Relaxed structures from a DFT study of gaseous TiF2(NH2); name: amidodifluorotitanium

They can include metastable forms and fragments. An ion may have rearranged or come apart. Learned potentials proposed many of the starting structures.

The neutral form of TiF2(NH2) (2 F, 2 H, 1 N and 1 Ti atoms, doublet), relaxed in ωB97X-D3(BJ):
6
pbc="F F F"
Ti -0.002 -0.262 -0.825
F -0.03 -2.023 -1.14
F 0.022 1.005 -2.086
N 0.002 0.308 0.978
H 0.023 1.271 1.286
H -0.015 -0.298 1.788

The cation of TiF2(NH2) (2 F, 2 H, 1 N and 1 Ti atoms, charge +1, singlet), relaxed in ωB97X-D3(BJ):
6
pbc="F F F"
Ti 0.197 -0.387 -0.752
F -0.126 -2.069 -0.706
F -0.086 0.64 -2.094
N 0.064 0.431 0.844
H -0.018 1.44 0.972
H -0.031 -0.054 1.736

The anion of TiF2(NH2) (2 F, 2 H, 1 N and 1 Ti atoms, charge -1, singlet), relaxed in ωB97X-D3(BJ):
6
pbc="F F F"
Ti -0.833 0.028 -0.297
F -2.033 -1.305 0.212
F -1.357 1.424 -1.415
N 1.037 -0.037 0.367
H 1.811 -0.506 -0.085
H 1.375 0.396 1.217
